Relaxed structures from a DFT study of cyclo[C(CH3)(SiCl2)CHCHCHCH] adsorbed on Si-terminated ZrSi2(021) (axes c < a < b)

They can include metastable forms and reference structures, such as a clean host or a free molecule. Learned potentials proposed many of the starting structures, and made any amorphous part.

A slab (C6Cl2H7Si37Zr18), relaxed in rev-vdW-DF2 with the first 30 atoms held:
70
Lattice="9.9472 0 0 -3.7619 9.2084 0 0 0 27.5" pbc="T T F"
Si 2.498 0.55 6
Si 4.559 3.619 6
Si 6.621 6.689 6
Si 7.399 1.712 6.352
Si -0.487 4.781 6.352
Si 1.575 7.851 6.352
Zr 9.669 0.187 7.045
Zr 1.783 3.256 7.045
Zr 3.845 6.326 7.045
Zr 4.782 1.242 7.301
Zr 6.844 4.311 7.301
Zr -1.041 7.381 7.301
Si -0.833 2.787 7.993
Si 1.229 5.856 7.993
Si 3.291 8.926 7.993
Si 2.007 0.879 8.345
Si 4.068 3.949 8.345
Si 6.13 7.018 8.345
Si 5.917 2.707 9.291
Si -1.969 5.777 9.291
Si 0.093 8.846 9.291
Si 8.756 0.8 9.642
Si 0.871 3.869 9.642
Si 2.932 6.939 9.642
Zr 3.141 2.345 10.335
Zr 5.202 5.414 10.335
Zr -2.683 8.484 10.335
Zr 6.14 0.33 10.591
Zr 8.202 3.4 10.591
Zr 0.316 6.469 10.591
Si 0.489 1.859 11.278
Si 2.56 4.958 11.289
Si 4.631 8.023 11.275
Si 5.453 3.033 11.621
Si -0.398 9.153 11.64
Si -2.461 6.113 11.659
Si 7.281 1.818 12.583
Si -0.619 4.88 12.586
Si 1.421 7.94 12.586
Si 2.239 3.021 12.916
Si 4.308 6.037 12.983
Si -3.575 9.047 13.029
Zr 4.595 1.384 13.564
Zr 6.649 4.457 13.617
Zr -1.257 7.5 13.67
Zr -0.353 2.495 13.87
Zr 1.657 5.593 13.931
Zr 3.729 8.635 13.851
Si 3.978 3.946 14.341
Si 1.968 0.943 14.412
Si 5.888 7.048 14.517
Si 7.032 1.97 14.918
Si -0.889 5.028 14.919
Si 1.193 8.196 14.911
C 1.168 1.593 16.093
H 0.094 1.886 16.171
H -3.141 8.603 16.239
C 1.435 0.123 16.288
Si 3.176 3.779 16.495
Cl 2.056 5.593 16.775
C 2.067 2.332 17.126
C 2.539 0.003 17.215
H -0.789 8.257 17.512
C 2.958 1.219 17.637
H 0.446 3.588 17.924
Cl 4.701 4.007 17.907
H 3.781 1.403 18.325
C 1.176 2.848 18.286
H 0.634 1.996 18.725
H 1.781 3.315 19.078

A slab (C6Cl2H7Si37Zr18), relaxed in rev-vdW-DF2 with the first 30 atoms held:
70
Lattice="9.9472 0 0 -3.7619 9.2084 0 0 0 27.5" pbc="T T F"
Si 2.498 0.55 6
Si 4.559 3.619 6
Si 6.621 6.689 6
Si 7.399 1.712 6.352
Si -0.487 4.781 6.352
Si 1.575 7.851 6.352
Zr 9.669 0.187 7.045
Zr 1.783 3.256 7.045
Zr 3.845 6.326 7.045
Zr 4.782 1.242 7.301
Zr 6.844 4.311 7.301
Zr -1.041 7.381 7.301
Si -0.833 2.787 7.993
Si 1.229 5.856 7.993
Si 3.291 8.926 7.993
Si 2.007 0.879 8.345
Si 4.068 3.949 8.345
Si 6.13 7.018 8.345
Si 5.917 2.707 9.291
Si -1.969 5.777 9.291
Si 0.093 8.846 9.291
Si 8.756 0.8 9.642
Si 0.871 3.869 9.642
Si 2.932 6.939 9.642
Zr 3.141 2.345 10.335
Zr 5.202 5.414 10.335
Zr -2.683 8.484 10.335
Zr 6.14 0.33 10.591
Zr 8.202 3.4 10.591
Zr 0.316 6.469 10.591
Si 0.51 1.883 11.274
Si 2.569 4.955 11.32
Si 4.636 8.028 11.269
Si 5.422 3.041 11.636
Si -2.47 6.126 11.653
Si -0.419 9.179 11.652
Si 7.234 1.821 12.587
Si -0.627 4.896 12.576
Si 1.413 7.942 12.584
Si 4.33 6.034 13.04
Si -3.58 9.078 12.954
Si 2.246 2.915 13.056
Zr 4.576 1.366 13.598
Zr 6.655 4.46 13.602
Zr -1.266 7.534 13.643
Zr -0.4 2.487 13.86
Zr 1.662 5.572 13.931
Zr 3.73 8.636 13.859
Si 4.024 4.003 14.414
Si 1.771 0.938 14.514
Si 5.971 7.186 14.52
Si 7.009 1.975 14.924
Si -0.89 5.022 14.897
Si 1.196 8.15 14.909
Si 3.626 4.112 16.718
Cl 1.933 5.425 16.833
Cl 2.908 2.272 17.421
H -2.472 6.597 17.362
C 6.752 5.824 17.619
H 4.861 6.941 17.69
H 8.077 4.002 17.793
C 5.411 6.005 17.773
C 7.075 4.428 17.853
C 4.779 4.704 18.141
C 5.935 3.749 18.157
H 5.842 2.693 18.406
H 3.17 5.497 19.407
C 3.982 4.759 19.461
H 3.553 3.781 19.714
H 4.668 5.06 20.267

A slab (C6Cl2H7Si37Zr18), relaxed in rev-vdW-DF2 with the first 30 atoms held:
70
Lattice="9.9472 0 0 -3.7619 9.2084 0 0 0 27.5" pbc="T T F"
Si 2.498 0.55 6
Si 4.559 3.619 6
Si 6.621 6.689 6
Si 7.399 1.712 6.352
Si -0.487 4.781 6.352
Si 1.575 7.851 6.352
Zr 9.669 0.187 7.045
Zr 1.783 3.256 7.045
Zr 3.845 6.326 7.045
Zr 4.782 1.242 7.301
Zr 6.844 4.311 7.301
Zr -1.041 7.381 7.301
Si -0.833 2.787 7.993
Si 1.229 5.856 7.993
Si 3.291 8.926 7.993
Si 2.007 0.879 8.345
Si 4.068 3.949 8.345
Si 6.13 7.018 8.345
Si 5.917 2.707 9.291
Si -1.969 5.777 9.291
Si 0.093 8.846 9.291
Si 8.756 0.8 9.642
Si 0.871 3.869 9.642
Si 2.932 6.939 9.642
Zr 3.141 2.345 10.335
Zr 5.202 5.414 10.335
Zr -2.683 8.484 10.335
Zr 6.14 0.33 10.591
Zr 8.202 3.4 10.591
Zr 0.316 6.469 10.591
Si 0.512 1.889 11.27
Si 2.572 4.952 11.274
Si 4.631 8.025 11.32
Si -2.463 6.111 11.636
Si 5.404 3.04 11.652
Si -0.409 9.195 11.653
Si 7.237 1.803 12.584
Si -0.651 4.891 12.586
Si 1.435 7.966 12.575
Si 2.243 2.938 12.953
Si -3.555 9.104 13.041
Si 4.308 5.984 13.055
Zr 4.557 1.395 13.643
Zr 6.638 4.435 13.598
Zr -1.23 7.529 13.602
Zr -0.394 2.497 13.859
Zr 1.662 5.556 13.86
Zr 3.724 8.641 13.931
Si 6.085 7.071 14.415
Si 1.848 1.047 14.521
Si 3.833 4.007 14.513
Si 7.019 2.011 14.909
Si -0.876 5.044 14.924
Si 1.172 8.091 14.897
Si 5.682 7.175 16.718
Cl 3.995 8.496 16.832
H 3.348 0.437 17.36
Cl 4.954 5.338 17.419
C -1.138 8.874 17.619
H 0.735 0.788 17.697
H 0.181 7.047 17.784
C -0.819 7.476 17.848
C -2.479 9.059 17.778
C -3.112 7.758 18.145
C -1.959 6.801 18.156
H -2.055 5.745 18.404
H 5.225 8.548 19.412
C 6.038 7.811 19.465
H 5.609 6.832 19.716
H -3.224 8.11 20.272

A slab (C6Cl2H7Si37Zr18), relaxed in rev-vdW-DF2 with the first 30 atoms held:
70
Lattice="9.9472 0 0 -3.7619 9.2084 0 0 0 27.5" pbc="T T F"
Si 2.498 0.55 6
Si 4.559 3.619 6
Si 6.621 6.689 6
Si 7.399 1.712 6.352
Si -0.487 4.781 6.352
Si 1.575 7.851 6.352
Zr 9.669 0.187 7.045
Zr 1.783 3.256 7.045
Zr 3.845 6.326 7.045
Zr 4.782 1.242 7.301
Zr 6.844 4.311 7.301
Zr -1.041 7.381 7.301
Si -0.833 2.787 7.993
Si 1.229 5.856 7.993
Si 3.291 8.926 7.993
Si 2.007 0.879 8.345
Si 4.068 3.949 8.345
Si 6.13 7.018 8.345
Si 5.917 2.707 9.291
Si -1.969 5.777 9.291
Si 0.093 8.846 9.291
Si 8.756 0.8 9.642
Si 0.871 3.869 9.642
Si 2.932 6.939 9.642
Zr 3.141 2.345 10.335
Zr 5.202 5.414 10.335
Zr -2.683 8.484 10.335
Zr 6.14 0.33 10.591
Zr 8.202 3.4 10.591
Zr 0.316 6.469 10.591
Si 0.508 1.885 11.277
Si 2.561 4.96 11.295
Si 4.636 8.045 11.324
Si 5.443 3.005 11.61
Si -2.437 6.111 11.614
Si -0.39 9.167 11.633
Si 7.266 1.755 12.591
Si -0.61 4.877 12.57
Si 1.474 7.934 12.604
Si 2.234 2.906 13.007
Si 4.312 6.049 13.014
Si -3.544 9.061 13.078
Zr 6.675 4.418 13.505
Zr 4.586 1.348 13.582
Zr -1.224 7.517 13.582
Zr -0.388 2.484 13.853
Zr 1.651 5.542 13.934
Zr 3.76 8.614 14.105
Si 4.064 4.01 14.279
Si 6.1 6.97 14.434
Si 1.883 1.01 14.538
Si 6.982 2.072 14.891
Si -0.938 5.024 14.886
Si 1.1 8.133 14.913
C 5.773 7.236 16.342
H -0.013 0.285 16.376
Si 3.969 4.799 16.427
C 5.431 8.696 16.401
C 3.439 7.59 16.707
C 4.076 8.848 16.683
Cl 1.841 4.851 16.778
H 7.348 0.584 16.909
H 6.709 6.968 16.858
C 4.52 6.553 16.981
H 2.44 7.451 17.116
Cl 4.674 3.37 17.783
C 4.732 6.511 18.521
H 5.565 5.845 18.787
H 4.96 7.527 18.878
H 3.83 6.157 19.043
